Relaxed structures from a DFT study of these cases:
- an O vacancy with added F near the interface of amorphous HfO2 on amorphous Al2O3
- an O vacancy near the interface of amorphous HfO2 on amorphous Al2O3

They can include metastable forms and reference structures, such as a clean host or a free molecule. Learned potentials proposed many of the starting structures, and made any amorphous part.

A periodic cell (Al52FHf40O158, charge -1), relaxed in HSE06:
251
Lattice="11 0 0 0 11 0 0 0 23.3476" pbc="T T T"
O 0.844 4.497 0.133
Hf 0.177 6.529 0.15
Hf 1.269 9.445 0.317
O 2.484 0.131 0.538
Hf 4.769 2.337 0.485
O 9.754 3.05 0.492
O 3.838 5.38 0.477
O 7.342 7.31 0.529
Hf 8.256 1.811 0.745
Hf 4.656 9.874 0.857
Hf 8.255 8.966 1
O 1.853 7.504 1.083
O 10.256 8.279 1.111
O 4.521 7.744 1.265
O 8.725 -0.001 1.475
O 7.541 5.018 1.538
O 1.079 1.911 1.706
O 6.459 9.798 1.696
Hf 5.387 5.805 1.868
O 5.156 3.784 1.995
O 10.29 5.681 1.997
O 4.422 1.285 2.082
Hf 0.153 3.774 2.132
O 1.122 9.685 2.386
O 3.646 9.933 2.547
O 7.112 1.73 2.607
Hf 2.454 0.686 2.764
Hf 2.958 8.036 2.984
O 1.701 4.373 3.067
Hf 10.756 8.208 3.143
O 8.535 8.985 3.111
Hf 8.485 5.254 3.262
O 3.949 6.305 3.319
Hf 7.496 10.861 3.285
O 9.607 3.495 3.505
O 6.663 6.466 3.476
Hf 5.303 2.636 3.706
O 1.313 7.097 3.674
O 3.501 1.824 4.205
O 9.451 6.921 4.208
O 7.175 4.005 4.321
O 1.279 0.839 4.423
O 8.972 0.585 4.515
O 4.53 4.258 4.633
Hf 2.582 5.241 4.608
Hf 7.48 7.947 4.706
O 6.421 9.796 4.669
O 3.237 8.679 4.843
O 10.81 9.144 4.915
Hf 8.414 2.545 5.073
O 6.448 1.68 5.255
Hf 10.79 0.099 5.468
O 1.908 3.575 5.616
Hf 5.685 5.613 5.662
O 5.741 7.653 5.793
O 7.701 6.138 5.857
O 1.25 6.101 6.048
Hf 4.636 9.345 5.984
Hf 2.614 1.679 6.134
Hf 10.426 7.201 6.141
O 4.17 0.322 6.161
O 10.289 2.113 6.217
O 9.996 5.107 6.193
O 8.607 8.648 6.195
O 3.766 5.995 6.404
O 1.391 0.055 6.842
O 8.109 3.199 6.944
Hf 0.595 4.146 7.032
O 4.301 2.849 7.075
Hf 5.654 1.302 7.241
O 0.833 8.258 7.321
O 9.885 10.667 7.396
O 6.207 5.003 7.527
Hf 8.366 5.13 7.541
O 7.723 0.871 7.625
Hf 2.47 7.023 7.633
Hf 7.915 9.885 7.559
O 5.88 10.162 7.661
O 3.657 8.753 7.77
O 1.557 2.449 7.894
O 9.509 6.943 7.914
Hf 9.427 1.87 8.142
O 1.505 5.343 8.374
Hf 0.58 9.991 8.379
O 10.042 3.869 8.505
Hf 4.851 4.044 8.691
O 3.844 0.855 8.772
O 5.975 2.399 9.013
O 4.13 5.905 9.34
O 10.945 0.853 9.427
O 8.333 9.295 9.351
Hf 4.225 9.946 9.395
O 8.288 5.495 9.601
Hf 2.166 1.674 9.686
O 3.133 3.526 9.738
O 2.067 10.401 9.737
O 2.187 7.347 9.825
Hf 9.348 7.39 9.9
O 10.935 8.706 9.906
O 5.723 8.491 9.974
O 8.872 2.265 10.081
Hf 2.172 5.275 10.264
O 5.741 10.975 10.455
O 0.685 3.99 10.697
Hf 9.486 4.164 10.656
O 5.539 3.992 10.914
Hf 4.494 7.184 10.873
Hf 5.463 1.913 10.957
Hf 7.166 9.664 11.043
O 10.289 6.152 11.178
O 3.573 8.991 11.176
Hf 1.464 8.961 11.331
Hf 10.122 0.967 11.368
O 3.592 1.549 11.395
O 8.197 7.905 11.432
O 1.183 1.602 11.691
O 8.18 0.3 11.765
O 3.078 6.046 11.956
O 10.914 10.162 12.045
O 6.027 6.538 12.079
O 10.075 2.828 12.241
Al 6.309 4.799 12.238
O 8.089 4.576 12.313
Al 0.772 3.35 12.364
O 6.367 1.983 12.761
O 1.024 7.571 12.773
Al 2.581 1.296 12.895
Al 10.607 6.452 12.918
Al 7.397 7.418 12.962
O 6.731 9.156 12.964
O 0.486 4.931 13.239
O 2.046 10.432 13.173
Al 8.008 1.19 13.391
O 2.152 3.072 13.511
O 9.77 0.688 13.636
Al 2.607 6.739 13.568
O 8.987 6.84 13.746
O 4.071 0.667 13.796
Al 0.257 10.57 13.834
O 3.517 8.255 13.881
O 6.231 4.455 14.005
Al 7.995 4.263 14.122
Al 5.517 1.493 14.27
O 4.198 5.925 14.323
Al 3.472 10.005 14.265
O 8.526 2.645 14.377
O 6.902 0.387 14.583
Al 1.551 4.348 14.745
O 6.626 7.35 14.69
Al 6.75 9.603 14.689
O 0.848 1.095 14.793
Al 10.214 2.032 14.891
Al 4.804 7.504 14.918
O 1.725 6.183 15.017
O 10.835 9.544 15.232
Al 4.803 4.527 15.255
O 5.087 9.484 15.312
O 10.962 3.669 15.418
O 5.049 2.689 15.466
O 8.219 9.09 15.523
Al 8.32 7.186 15.617
O 8.404 5.059 15.719
O 2.887 10.487 15.87
O 3.045 4.418 16.062
O 9.536 1.093 16.239
O 10.054 6.875 16.22
Al 1.758 0.777 16.273
Al 9.247 10.276 16.376
Al 10.359 5.067 16.472
Al 0.042 8.315 16.528
O 4.237 7.228 16.615
Al 2.483 6.22 16.746
O 5.653 4.952 16.878
Al 4.3 10.231 17
O 2.472 2.058 17.081
Al 5.322 2.334 17.197
Al 7.407 4.735 17.195
O 1.628 7.828 17.207
O 7.107 2.858 17.257
O 0.999 5.209 17.313
O 7.397 7.027 17.292
Al 8.344 1.605 17.415
F 0.623 0.201 17.463
O 5.209 0.653 17.498
O 7.885 10.917 17.525
Al 2.469 3.685 17.689
Al 5.668 7.513 17.659
O 10.104 9.384 17.653
O 5.481 9.219 17.925
O 9.79 4.387 18
O 2.969 10.107 18.312
O 4.372 3.252 18.44
O 3.202 5.478 18.508
Al 4.943 5.023 18.575
Al 6.758 10.222 18.644
Al 2.171 8.588 18.688
O 7.645 5.061 18.932
O 9.029 2.03 18.955
Al 0.223 4.883 19.042
Al 10.81 10.406 19.014
O 1.299 3.465 19.064
O 5.573 6.627 19.161
Al 7.951 6.958 19.18
Al 8.841 3.798 19.479
O 9.637 6.995 19.517
O 7.511 8.822 19.455
Al 2.762 0.243 19.627
O 0.724 8.99 19.598
O 1.003 0.526 19.823
O 1.01 6.215 19.916
O 3.118 7.86 19.955
O 6.731 0.362 20.094
O 2.939 1.862 20.225
O 9.545 10.819 20.227
Al 1.193 2.232 20.273
Al 4.081 3.164 20.316
O 5.427 4.458 20.3
Al 8.305 1.251 20.42
Al 2.688 6.112 20.441
Al 10.979 7.581 20.382
O 10.269 4.127 20.532
O 3.93 10.492 20.695
O 7.87 3.004 20.783
Al 5.853 6.089 21.013
O 7.391 6.951 21.024
O 3.026 4.409 21.071
Al 4.125 8.724 21.191
Al 7.346 8.693 21.201
Al 5.408 0.281 21.338
O 5.165 2.223 21.395
Al 6.467 3.47 21.632
O 4.501 6.972 21.73
O 5.786 9.343 21.729
O 0.616 2.405 21.942
Al 9.694 10.654 21.971
O 0.172 8.063 22.111
O 8.591 1.01 22.228
Al 10.452 3.84 22.325
O 2.056 6.276 22.274
O 8.558 9.335 22.338
O 6.504 5.073 22.405
O 9.551 5.503 22.7
Al 2.582 4.532 22.822
O 3.188 8.906 22.776
O 0.166 10.918 22.868
O 5.252 0.443 23.098
O 2.909 2.774 23.231
Al 1.444 1.533 23.321
O 6.705 2.719 23.291
Al 7.884 5.751 23.271
Al 3.384 7.067 23.271

A periodic cell (Al52FHf40O158, charge -1), relaxed in HSE06:
251
Lattice="11 0 0 0 11 0 0 0 23.3476" pbc="T T T"
O 0.798 4.527 0.128
Hf 0.126 6.567 0.154
Hf 1.246 9.497 0.33
O 2.458 0.175 0.539
Hf 4.732 2.327 0.454
O 9.715 3.077 0.497
O 3.799 5.439 0.496
O 7.212 7.352 0.51
Hf 8.235 1.814 0.753
Hf 4.598 9.942 0.893
O 1.799 7.575 1.11
O 10.171 8.271 1.121
Hf 8.182 8.978 1.057
O 4.474 7.801 1.27
O 7.517 5.078 1.494
O 8.675 10.998 1.488
O 1.043 1.941 1.691
O 6.396 9.839 1.741
Hf 5.385 5.824 1.824
O 4.43 1.234 2.037
O 5.133 3.785 1.959
O 10.266 5.694 1.991
Hf 0.133 3.799 2.124
O 1.016 9.775 2.373
O 7.111 1.759 2.604
O 3.552 9.944 2.571
Hf 2.416 0.713 2.754
Hf 2.952 8.022 3.002
O 1.686 4.394 3.063
Hf 10.74 8.241 3.133
O 8.498 9.014 3.142
Hf 8.463 5.278 3.232
O 3.951 6.301 3.307
Hf 7.451 10.89 3.331
O 9.586 3.514 3.489
O 6.651 6.479 3.464
Hf 5.314 2.645 3.671
O 1.287 7.128 3.685
O 3.516 1.819 4.172
O 9.448 6.936 4.188
O 7.151 4.005 4.298
O 1.287 0.849 4.429
O 8.988 0.579 4.489
O 4.533 4.25 4.613
Hf 2.609 5.217 4.604
Hf 7.489 7.943 4.719
O 6.404 9.782 4.705
O 3.263 8.63 4.867
O 10.814 9.133 4.933
Hf 8.426 2.541 5.032
O 6.467 1.633 5.185
Hf 10.798 0.093 5.466
O 1.929 3.557 5.597
Hf 5.718 5.589 5.638
O 7.734 6.108 5.809
O 5.765 7.624 5.824
Hf 4.652 9.314 6.007
Hf 2.632 1.662 6.115
O 1.312 6.081 6.061
Hf 10.498 7.2 6.119
O 4.179 0.294 6.155
O 10.309 2.088 6.173
O 10.053 5.109 6.168
O 8.611 8.641 6.202
O 3.807 5.943 6.428
O 1.414 0.036 6.828
O 8.136 3.188 6.899
O 4.332 2.821 7.034
Hf 0.641 4.143 7.029
Hf 5.677 1.275 7.206
O 0.901 8.229 7.329
O 9.914 10.644 7.408
O 7.749 0.84 7.535
O 6.254 4.994 7.502
Hf 8.411 5.122 7.495
Hf 7.935 9.855 7.575
Hf 2.536 6.979 7.664
O 5.898 10.144 7.684
O 3.69 8.726 7.808
O 1.594 2.434 7.869
O 9.559 6.952 7.88
Hf 9.454 1.819 8.086
O 10.077 3.822 8.448
O 1.505 5.344 8.409
Hf 0.639 9.966 8.377
Hf 4.884 4.037 8.649
O 3.885 0.847 8.804
O 6.012 2.373 8.953
O 4.125 5.903 9.314
O 0.004 0.83 9.405
O 8.363 9.257 9.372
Hf 4.258 9.939 9.425
O 8.351 5.489 9.539
Hf 2.177 1.682 9.692
O 3.183 3.514 9.7
O 2.107 10.37 9.749
O 2.243 7.323 9.91
Hf 9.401 7.345 9.883
O 10.977 8.686 9.909
O 8.889 2.181 10
O 5.753 8.47 10.015
Hf 2.196 5.235 10.294
Hf 9.552 4.073 10.548
O 5.793 10.948 10.482
O 0.798 3.819 10.634
O 5.56 3.982 10.801
Hf 5.479 1.896 10.894
Hf 4.489 7.166 10.882
O 10.453 6.053 11.045
Hf 7.215 9.622 11.07
O 3.603 8.987 11.224
Hf 10.155 0.889 11.334
O 3.617 1.552 11.389
Hf 1.486 8.919 11.359
O 8.322 7.877 11.489
O 1.217 1.49 11.697
O 8.208 0.288 11.782
O 8.163 4.422 12.048
O 3.149 5.965 12.012
O 6.085 6.489 12.014
O 10.114 2.756 12.128
Al 6.437 4.747 12.071
O 10.922 10.106 12.094
Al 0.815 3.232 12.327
O 6.368 2.041 12.708
Al 10.681 6.299 12.807
O 1.051 7.481 12.781
Al 2.637 1.242 12.886
Al 7.424 7.318 12.961
O 6.775 9.082 12.979
O 0.541 4.806 13.181
O 2.065 10.415 13.206
Al 8.062 1.327 13.34
O 2.143 2.954 13.534
O 9.822 0.746 13.638
O 8.977 6.337 13.556
Al 2.663 6.646 13.635
O 4.127 0.633 13.788
O 6.477 4.571 13.856
O 3.566 8.177 13.916
Al 0.27 10.598 13.871
Al 8.27 4.516 13.962
Al 5.544 1.526 14.233
Al 3.52 9.952 14.241
O 8.609 2.795 14.286
O 6.966 0.465 14.519
O 4.25 5.862 14.496
Al 6.791 9.702 14.638
O 6.696 7.243 14.703
Al 1.503 4.219 14.782
O 0.854 1.098 14.942
Al 10.201 2.058 14.931
O 1.744 6.045 15.041
Al 4.866 7.506 15.011
Al 5.263 4.615 15.142
O 5.158 9.482 15.276
O 10.802 9.571 15.258
O 5.122 2.828 15.363
O 10.872 3.704 15.435
O 8.181 9.107 15.527
O 8.354 5.117 15.765
Al 8.187 7.223 15.809
O 2.912 10.402 15.821
O 9.95 6.944 16.082
O 9.477 1.097 16.231
O 2.563 4.131 16.285
Al 1.765 0.594 16.359
Al 10.179 5.105 16.439
Al 9.259 10.262 16.383
Al 0.005 8.288 16.52
O 4.42 7.347 16.698
O 5.772 4.9 16.893
Al 2.196 6.005 16.866
Al 4.362 10.215 16.955
Al 5.372 2.415 17.115
O 1.615 7.811 17.148
O 5.155 0.743 17.169
O 7.132 2.807 17.333
Al 7.565 4.614 17.316
F 0.51 0.054 17.424
O 0.588 5.491 17.435
O 7.422 7.132 17.448
Al 8.378 1.579 17.49
O 2.49 1.581 17.587
O 7.936 10.893 17.603
O 10.027 9.295 17.673
Al 2.497 3.329 17.841
Al 5.718 7.641 17.795
O 9.484 4.295 17.898
O 5.564 9.354 18.033
O 2.985 10.064 18.221
O 4.329 3.26 18.38
Al 4.885 5.086 18.504
O 3.142 5.52 18.466
Al 2.163 8.588 18.623
Al 6.929 10.148 18.779
O 9.062 1.989 19.038
O 1.115 3.502 18.974
Al 10.767 10.365 19.03
Al 0.058 5.024 19.08
O 7.583 5.071 19.067
O 5.533 6.654 19.217
Al 2.728 0.458 19.293
Al 7.981 6.896 19.28
Al 8.771 3.755 19.531
O 9.702 6.788 19.517
O 7.604 8.742 19.588
O 0.698 8.955 19.557
O 0.949 0.56 19.737
O 3.074 7.904 19.934
O 1.022 6.2 20.015
O 6.731 0.365 20.112
O 2.828 1.999 20.182
Al 1.061 2.263 20.231
Al 4.024 3.23 20.347
O 5.366 4.462 20.256
O 9.512 10.75 20.262
Al 10.99 7.571 20.39
Al 8.299 1.224 20.479
O 10.195 4.144 20.532
Al 2.698 6.189 20.511
O 3.846 10.617 20.546
O 7.81 2.966 20.81
Al 5.773 6.084 21.004
O 2.997 4.479 21.105
O 7.372 6.896 21.143
Al 4.024 8.838 21.13
Al 5.319 0.304 21.271
Al 7.274 8.646 21.316
O 5.093 2.245 21.386
Al 6.409 3.465 21.632
O 5.699 9.361 21.639
O 4.409 6.991 21.697
O 0.553 2.436 21.928
Al 9.666 10.607 22.005
O 0.096 8.111 22.106
O 8.601 0.996 22.253
Al 10.406 3.872 22.336
O 2.006 6.336 22.332
O 6.386 5.056 22.419
O 8.483 9.339 22.403
O 9.501 5.541 22.693
Al 2.543 4.582 22.849
O 3.15 8.967 22.76
O 0.14 10.949 22.869
O 5.194 0.436 23.04
O 2.87 2.814 23.233
Al 7.803 5.821 23.184
Al 1.403 1.568 23.3
O 6.672 2.691 23.277
Al 3.353 7.131 23.277

A periodic cell (Al52FHf40O158, net moment 1 μB), relaxed in HSE06:
251
Lattice="11 0 0 0 11 0 0 0 23.3476" pbc="T T T"
Al 3.37 7.107 0.027
O 0.823 4.509 0.16
Hf 0.133 6.542 0.214
Hf 1.249 9.475 0.346
O 2.471 0.145 0.541
Hf 4.762 2.277 0.459
O 9.722 3.065 0.501
O 3.82 5.404 0.522
O 7.311 7.319 0.51
Hf 8.229 1.817 0.75
Hf 8.208 8.974 1.008
Hf 4.606 9.943 0.975
O 1.824 7.562 1.144
O 10.201 8.275 1.123
O 4.504 7.764 1.343
O 8.686 -0.001 1.464
O 7.489 5.024 1.572
O 1.047 1.926 1.7
O 6.422 9.794 1.754
Hf 5.358 5.769 1.907
O 4.436 1.151 2.032
O 5.107 3.728 1.98
O 10.235 5.654 2.005
Hf 0.122 3.774 2.152
O 0.998 9.802 2.372
O 7.094 1.734 2.598
O 3.533 9.916 2.638
Hf 2.405 0.697 2.77
O 1.669 4.395 3.08
Hf 2.928 7.997 3.058
O 8.515 9.008 3.124
Hf 10.706 8.307 3.16
Hf 8.468 5.262 3.297
Hf 7.47 10.871 3.315
O 3.919 6.269 3.352
O 9.583 3.495 3.527
O 6.63 6.46 3.5
Hf 5.312 2.613 3.7
O 1.229 7.159 3.692
O 3.502 1.819 4.165
O 9.437 6.944 4.198
O 7.143 3.985 4.325
O 1.279 0.857 4.448
O 8.976 0.589 4.506
O 4.537 4.229 4.631
Hf 2.598 5.177 4.639
Hf 7.477 7.941 4.718
O 6.412 9.78 4.695
O 3.225 8.581 4.927
O 10.787 9.172 4.956
Hf 8.408 2.538 5.075
O 6.459 1.632 5.225
Hf 10.78 0.12 5.487
O 1.903 3.533 5.615
Hf 5.703 5.588 5.657
O 7.723 6.094 5.817
O 5.758 7.627 5.832
Hf 4.643 9.316 6.006
O 4.176 0.297 6.128
Hf 2.62 1.649 6.129
O 1.279 6.069 6.051
Hf 10.459 7.184 6.121
O 10.286 2.11 6.226
O 10.016 5.091 6.174
O 8.6 8.619 6.21
O 3.786 5.931 6.433
O 1.397 0.041 6.848
O 8.103 3.189 6.942
O 4.312 2.83 7.05
Hf 0.602 4.13 7.04
Hf 5.651 1.276 7.231
O 0.858 8.231 7.317
O 9.883 10.654 7.398
O 6.231 4.998 7.528
Hf 8.383 5.12 7.528
O 7.72 0.855 7.602
Hf 2.498 6.995 7.634
Hf 7.914 9.867 7.557
O 5.876 10.144 7.668
O 3.671 8.726 7.797
O 1.569 2.435 7.884
O 9.535 6.923 7.896
Hf 9.416 1.852 8.137
O 1.504 5.338 8.387
Hf 0.586 9.964 8.369
O 10.043 3.855 8.493
O 3.843 0.828 8.732
Hf 4.855 4.032 8.661
O 5.97 2.381 8.991
O 4.127 5.889 9.331
O 8.345 9.277 9.346
O 10.943 0.834 9.409
Hf 4.233 9.937 9.402
O 8.303 5.488 9.59
Hf 2.175 1.648 9.662
O 3.147 3.505 9.733
O 2.072 10.377 9.736
O 2.213 7.329 9.863
Hf 9.359 7.375 9.882
O 10.952 8.682 9.901
O 5.729 8.476 9.977
O 8.869 2.254 10.072
Hf 2.189 5.252 10.27
O 5.761 10.966 10.436
Hf 9.498 4.151 10.631
O 0.687 3.968 10.666
Hf 5.479 1.903 10.938
O 5.564 3.981 10.886
Hf 4.491 7.174 10.864
Hf 7.175 9.644 11.033
O 10.314 6.142 11.16
O 3.585 8.983 11.194
Hf 10.129 0.94 11.342
Hf 1.479 8.934 11.325
O 3.609 1.508 11.361
O 8.21 7.886 11.421
O 1.19 1.562 11.649
O 8.193 0.28 11.747
O 3.11 6.013 11.98
O 10.924 10.139 12.037
O 6.031 6.53 12.079
O 10.085 2.801 12.224
Al 6.346 4.796 12.191
Al 0.777 3.312 12.311
O 8.123 4.579 12.288
O 6.379 1.962 12.746
O 1.048 7.547 12.803
Al 2.596 1.268 12.851
Al 10.615 6.442 12.893
Al 7.406 7.409 12.949
O 6.746 9.143 12.961
O 0.503 4.916 13.214
O 2.057 10.418 13.184
Al 8.017 1.178 13.365
O 2.149 3.037 13.434
O 9.769 0.671 13.629
Al 2.631 6.717 13.577
O 9.001 6.835 13.736
O 4.083 0.66 13.782
Al 0.262 10.568 13.81
O 3.524 8.237 13.918
O 6.265 4.448 13.957
Al 8.026 4.266 14.094
Al 5.543 1.459 14.261
Al 3.488 10.004 14.278
O 8.53 2.641 14.353
O 4.218 5.899 14.403
O 6.933 0.367 14.569
O 0.853 1.117 14.747
Al 1.521 4.288 14.665
O 6.641 7.353 14.695
Al 6.766 9.59 14.684
Al 10.208 2.037 14.856
Al 4.825 7.503 14.941
O 1.805 6.112 15.057
Al 4.894 4.47 15.198
O 10.84 9.575 15.232
O 5.103 9.492 15.319
O 10.946 3.675 15.402
O 5.132 2.667 15.46
O 8.232 9.089 15.54
Al 8.335 7.188 15.6
O 8.425 5.079 15.693
O 2.957 4.11 15.872
O 2.92 10.552 15.887
Al 1.763 0.826 16.208
O 9.579 1.115 16.236
O 10.066 6.906 16.221
Al 9.257 10.31 16.353
Al 10.344 5.077 16.453
Al 0.028 8.363 16.531
O 4.234 7.301 16.634
O 5.679 4.93 16.829
Al 2.472 6.373 16.773
O 2.359 2.281 16.948
Al 4.338 10.249 17.018
Al 5.416 2.358 17.208
Al 7.445 4.768 17.194
O 1.621 7.915 17.22
O 7.186 2.886 17.268
O 0.971 5.276 17.301
O 7.411 6.999 17.304
O 5.214 0.684 17.449
Al 8.409 1.63 17.428
F 0.714 0.296 17.469
O 7.914 10.949 17.517
Al 2.252 3.895 17.674
Al 5.677 7.523 17.686
O 10.136 9.459 17.652
O 9.749 4.414 17.982
O 5.53 9.238 17.96
O 3.219 5.402 18.198
O 2.993 10.162 18.351
O 4.472 3.213 18.462
Al 4.938 4.984 18.519
Al 2.173 8.653 18.718
Al 6.85 10.193 18.654
O 7.63 5.075 18.947
O 9.089 2.026 18.98
Al 10.797 10.448 19.04
O 1.184 3.558 19.07
Al 0.103 5.046 19.118
O 5.476 6.601 19.145
Al 8.048 6.923 19.168
O 7.662 8.796 19.416
Al 8.814 3.789 19.479
O 9.78 6.826 19.463
O 0.708 9.021 19.615
Al 2.735 0.272 19.691
O 0.973 0.567 19.844
O 1.124 6.255 19.964
O 3.113 7.914 19.979
O 6.744 0.346 20.079
O 2.889 1.932 20.157
O 9.527 10.812 20.247
Al 1.144 2.297 20.259
Al 4.076 3.187 20.306
O 5.408 4.467 20.308
Al 8.301 1.254 20.427
Al 0.032 7.587 20.41
O 10.202 4.185 20.563
O 7.813 2.986 20.745
Al 2.733 6.241 20.707
O 3.872 10.539 20.78
Al 5.842 6.095 20.981
O 7.399 6.944 20.953
O 3.026 4.463 21.098
Al 7.38 8.682 21.162
Al 4.117 8.76 21.225
Al 5.419 0.263 21.326
O 5.125 2.216 21.409
Al 6.437 3.482 21.625
O 5.799 9.315 21.585
O 4.423 6.935 21.712
O 0.595 2.447 21.94
Al 9.674 10.664 21.993
O 0.158 8.068 22.13
O 8.579 1.026 22.23
O 8.539 9.338 22.341
Al 10.426 3.869 22.35
O 6.506 5.093 22.386
O 2.03 6.311 22.391
O 9.528 5.53 22.73
O 3.215 8.918 22.831
Al 2.571 4.53 22.872
O 0.159 10.946 22.863
O 5.301 0.388 23.088
O 2.898 2.773 23.241
Al 1.411 1.545 23.317
O 6.682 2.732 23.283
Al 7.858 5.743 23.312
